Relaxed structures from a DFT study of a single Ru adatom at an A step (with a square microfacet), with Mg in every third site of its edge, of Ru(0001)

They can include metastable forms and reference structures, such as a clean host or a free molecule. Learned potentials proposed many of the starting structures, and made any amorphous part.

A clean slab (MgRu107, net moment 0.4 μB), relaxed in r2SCAN+rVV10 with the first 54 atoms held:
108
Lattice="8.0898 0 0 0 19.1606 0 0 0 24.5" pbc="T T F"
Ru 0 9.274 2
Ru 2.697 9.274 2
Ru 5.393 9.274 2
Ru 1.348 0.453 2.173
Ru 4.045 0.453 2.173
Ru 6.742 0.453 2.173
Ru 1.348 11.552 2.518
Ru 4.045 11.552 2.518
Ru 6.742 11.552 2.518
Ru 0 2.73 2.691
Ru 2.697 2.73 2.691
Ru 5.393 2.73 2.691
Ru 0 13.829 3.037
Ru 2.697 13.829 3.037
Ru 5.393 13.829 3.037
Ru 1.348 5.007 3.21
Ru 4.045 5.007 3.21
Ru 6.742 5.007 3.21
Ru 1.348 16.106 3.555
Ru 4.045 16.106 3.555
Ru 6.742 16.106 3.555
Ru 0 7.284 3.728
Ru 2.697 7.284 3.728
Ru 5.393 7.284 3.728
Ru 0 18.383 4.073
Ru 2.697 18.383 4.073
Ru 5.393 18.383 4.073
Ru 1.348 9.561 4.246
Ru 4.045 9.561 4.246
Ru 6.742 9.561 4.246
Ru 1.348 1.499 4.592
Ru 4.045 1.499 4.592
Ru 6.742 1.499 4.592
Ru 0 11.838 4.765
Ru 2.697 11.838 4.765
Ru 5.393 11.838 4.765
Ru 0 3.776 5.11
Ru 2.697 3.776 5.11
Ru 5.393 3.776 5.11
Ru 1.348 14.116 5.283
Ru 4.045 14.116 5.283
Ru 6.742 14.116 5.283
Ru 1.348 6.053 5.629
Ru 4.045 6.053 5.629
Ru 6.742 6.053 5.629
Ru 0 16.393 5.801
Ru 2.697 16.393 5.801
Ru 5.393 16.393 5.801
Ru 0 8.33 6.147
Ru 2.697 8.33 6.147
Ru 5.393 8.33 6.147
Ru 1.348 18.67 6.32
Ru 4.045 18.67 6.32
Ru 6.742 18.67 6.32
Ru 1.348 10.618 6.661
Ru 4.045 10.617 6.662
Ru 6.742 10.618 6.662
Ru 0.002 1.805 6.838
Ru 5.391 1.805 6.838
Ru 2.696 1.797 6.856
Ru 0.001 12.897 7.181
Ru 2.696 12.894 7.18
Ru 5.392 12.896 7.181
Ru 1.34 4.072 7.351
Ru 4.053 4.071 7.351
Ru 6.742 4.062 7.358
Ru 1.349 15.167 7.709
Ru 4.044 15.167 7.709
Ru 6.741 15.174 7.711
Ru 0.002 6.343 7.88
Ru 2.696 6.343 7.883
Ru 5.392 6.343 7.881
Ru 0.002 17.434 8.197
Ru 2.697 17.446 8.208
Ru 5.391 17.434 8.197
Ru 1.348 8.614 8.388
Ru 4.045 8.614 8.388
Ru 6.742 8.615 8.387
Ru 6.742 0.548 8.685
Ru 1.371 0.575 8.733
Ru 4.021 0.574 8.733
Ru 0.002 10.938 8.942
Ru 2.697 10.929 8.935
Ru 5.391 10.937 8.94
Ru 2.696 2.89 9.216
Ru 0.005 2.876 9.268
Ru 5.388 2.876 9.269
Ru 1.349 13.184 9.364
Ru 4.044 13.185 9.364
Ru 6.742 13.168 9.361
Ru 1.341 5.114 9.706
Ru 4.052 5.114 9.706
Ru 6.741 5.11 9.705
Ru 0.013 15.48 9.871
Ru 2.696 15.456 9.88
Ru 5.38 15.481 9.871
Ru 0.001 7.431 10.21
Ru 2.697 7.432 10.213
Ru 5.392 7.431 10.21
Ru 1.317 17.709 10.373
Ru 4.075 17.708 10.373
Ru 6.741 17.755 10.363
Ru 1.348 9.587 10.686
Ru 4.044 9.588 10.686
Ru 6.742 9.588 10.686
Ru 5.46 0.773 10.836
Ru 8.022 0.77 10.837
Mg 2.697 0.879 11.24

A clean slab (MgRu107), relaxed in PBEsol with the first 54 atoms held:
108
Lattice="8.0733 0 0 0 19.1215 0 0 0 24.45" pbc="T T F"
Ru 0 9.256 1.996
Ru 2.691 9.256 1.996
Ru 5.382 9.256 1.996
Ru 1.346 0.452 2.168
Ru 4.037 0.452 2.168
Ru 6.728 0.452 2.168
Ru 1.346 11.528 2.513
Ru 4.037 11.528 2.513
Ru 6.728 11.528 2.513
Ru 0 2.725 2.686
Ru 2.691 2.725 2.686
Ru 5.382 2.725 2.686
Ru 0 13.8 3.03
Ru 2.691 13.8 3.03
Ru 5.382 13.8 3.03
Ru 1.346 4.997 3.203
Ru 4.037 4.997 3.203
Ru 6.728 4.997 3.203
Ru 1.346 16.073 3.548
Ru 4.037 16.073 3.548
Ru 6.728 16.073 3.548
Ru 0 7.269 3.72
Ru 2.691 7.269 3.72
Ru 5.382 7.269 3.72
Ru 0 18.345 4.065
Ru 2.691 18.345 4.065
Ru 5.382 18.345 4.065
Ru 1.346 9.542 4.238
Ru 4.037 9.542 4.238
Ru 6.728 9.542 4.238
Ru 1.346 1.496 4.582
Ru 4.037 1.496 4.582
Ru 6.728 1.496 4.582
Ru 0 11.814 4.755
Ru 2.691 11.814 4.755
Ru 5.382 11.814 4.755
Ru 0 3.769 5.1
Ru 2.691 3.769 5.1
Ru 5.382 3.769 5.1
Ru 1.346 14.087 5.272
Ru 4.037 14.087 5.272
Ru 6.728 14.087 5.272
Ru 1.346 6.041 5.617
Ru 4.037 6.041 5.617
Ru 6.728 6.041 5.617
Ru 0 16.359 5.79
Ru 2.691 16.359 5.79
Ru 5.382 16.359 5.79
Ru 0 8.313 6.135
Ru 2.691 8.313 6.135
Ru 5.382 8.313 6.135
Ru 1.346 18.632 6.307
Ru 4.037 18.632 6.307
Ru 6.728 18.632 6.307
Ru 1.345 10.595 6.648
Ru 4.037 10.595 6.648
Ru 6.728 10.596 6.648
Ru 0.002 1.8 6.825
Ru 2.691 1.792 6.842
Ru 5.38 1.8 6.825
Ru 0.001 12.869 7.169
Ru 2.691 12.867 7.167
Ru 5.381 12.869 7.169
Ru 1.338 4.062 7.339
Ru 4.045 4.062 7.339
Ru 6.728 4.053 7.346
Ru 1.347 15.134 7.694
Ru 4.036 15.134 7.694
Ru 6.728 15.14 7.695
Ru 0.001 6.328 7.865
Ru 2.691 6.328 7.869
Ru 5.381 6.328 7.865
Ru 0.003 17.398 8.181
Ru 2.691 17.41 8.193
Ru 5.379 17.398 8.181
Ru 1.345 8.595 8.372
Ru 4.037 8.595 8.372
Ru 6.728 8.597 8.371
Ru 6.728 0.548 8.669
Ru 1.367 0.572 8.717
Ru 4.015 0.572 8.717
Ru 0.002 10.913 8.924
Ru 2.691 10.905 8.917
Ru 5.38 10.913 8.924
Ru 2.691 2.881 9.2
Ru 0.005 2.865 9.253
Ru 5.377 2.865 9.253
Ru 6.728 13.144 9.347
Ru 1.347 13.16 9.35
Ru 4.035 13.16 9.35
Ru 1.339 5.105 9.69
Ru 4.043 5.105 9.69
Ru 6.728 5.101 9.689
Ru 0.012 15.445 9.853
Ru 2.691 15.423 9.862
Ru 5.37 15.445 9.853
Ru 0.001 7.409 10.191
Ru 2.691 7.41 10.195
Ru 5.381 7.409 10.191
Ru 6.728 17.711 10.343
Ru 1.314 17.671 10.353
Ru 4.068 17.671 10.353
Ru 1.346 9.564 10.665
Ru 4.037 9.564 10.665
Ru 6.728 9.564 10.665
Ru 5.455 0.761 10.814
Ru 8.001 0.761 10.814
Mg 2.691 0.877 11.221

A clean slab (MgRu107), relaxed in RPBE with the first 54 atoms held:
108
Lattice="8.2032 0 0 0 19.4292 0 0 0 24.8435" pbc="T T F"
Ru 0 9.405 2.028
Ru 2.735 9.405 2.028
Ru 5.469 9.405 2.028
Ru 1.367 0.46 2.203
Ru 4.102 0.46 2.203
Ru 6.836 0.46 2.203
Ru 1.367 11.714 2.554
Ru 4.102 11.714 2.554
Ru 6.836 11.714 2.554
Ru 0 2.769 2.729
Ru 2.735 2.769 2.729
Ru 5.469 2.769 2.729
Ru 0 14.023 3.079
Ru 2.735 14.023 3.079
Ru 5.469 14.023 3.079
Ru 1.367 5.077 3.255
Ru 4.102 5.077 3.255
Ru 6.836 5.077 3.255
Ru 1.367 16.331 3.605
Ru 4.102 16.331 3.605
Ru 6.836 16.331 3.605
Ru 0 7.386 3.78
Ru 2.735 7.386 3.78
Ru 5.469 7.386 3.78
Ru 0 18.64 4.131
Ru 2.735 18.64 4.131
Ru 5.469 18.64 4.131
Ru 1.367 9.695 4.306
Ru 4.102 9.695 4.306
Ru 6.836 9.695 4.306
Ru 1.367 1.52 4.656
Ru 4.102 1.52 4.656
Ru 6.836 1.52 4.656
Ru 0 12.005 4.832
Ru 2.735 12.005 4.832
Ru 5.469 12.005 4.832
Ru 0 3.829 5.182
Ru 2.735 3.829 5.182
Ru 5.469 3.829 5.182
Ru 1.367 14.313 5.357
Ru 4.102 14.313 5.357
Ru 6.836 14.313 5.357
Ru 1.367 6.138 5.707
Ru 4.102 6.138 5.707
Ru 6.836 6.138 5.707
Ru 0 16.622 5.883
Ru 2.735 16.622 5.883
Ru 5.469 16.622 5.883
Ru 0 8.447 6.233
Ru 2.735 8.447 6.233
Ru 5.469 8.447 6.233
Ru 1.367 18.931 6.408
Ru 4.102 18.931 6.408
Ru 6.836 18.931 6.408
Ru 1.367 10.766 6.752
Ru 4.102 10.766 6.752
Ru 6.836 10.768 6.752
Ru 0.002 1.83 6.933
Ru 5.467 1.83 6.933
Ru 2.735 1.82 6.952
Ru 0.001 13.076 7.282
Ru 2.735 13.074 7.281
Ru 5.468 13.076 7.282
Ru 1.359 4.129 7.454
Ru 4.11 4.129 7.454
Ru 6.836 4.12 7.462
Ru 1.369 15.38 7.816
Ru 4.101 15.38 7.816
Ru 6.836 15.385 7.818
Ru 0.001 6.431 7.991
Ru 2.735 6.431 7.995
Ru 5.468 6.431 7.991
Ru 0.003 17.678 8.311
Ru 2.735 17.691 8.324
Ru 5.466 17.678 8.311
Ru 1.367 8.734 8.506
Ru 4.102 8.734 8.506
Ru 6.836 8.735 8.505
Ru 6.836 0.558 8.811
Ru 1.388 0.583 8.855
Ru 4.081 0.583 8.855
Ru 0.002 11.089 9.064
Ru 2.735 11.08 9.057
Ru 5.467 11.089 9.064
Ru 2.735 2.932 9.341
Ru 0.006 2.913 9.392
Ru 5.463 2.913 9.392
Ru 1.368 13.371 9.491
Ru 4.101 13.371 9.491
Ru 6.836 13.354 9.488
Ru 1.36 5.186 9.839
Ru 4.109 5.186 9.839
Ru 6.836 5.182 9.839
Ru 0.013 15.696 10.006
Ru 2.735 15.674 10.016
Ru 5.456 15.696 10.006
Ru 0.001 7.534 10.351
Ru 2.735 7.534 10.355
Ru 5.468 7.534 10.351
Ru 1.333 17.954 10.516
Ru 4.136 17.954 10.516
Ru 6.836 18.001 10.504
Ru 1.367 9.718 10.835
Ru 4.102 9.718 10.835
Ru 6.836 9.719 10.835
Ru 5.541 0.771 10.993
Ru 8.132 0.771 10.993
Mg 2.735 0.887 11.384
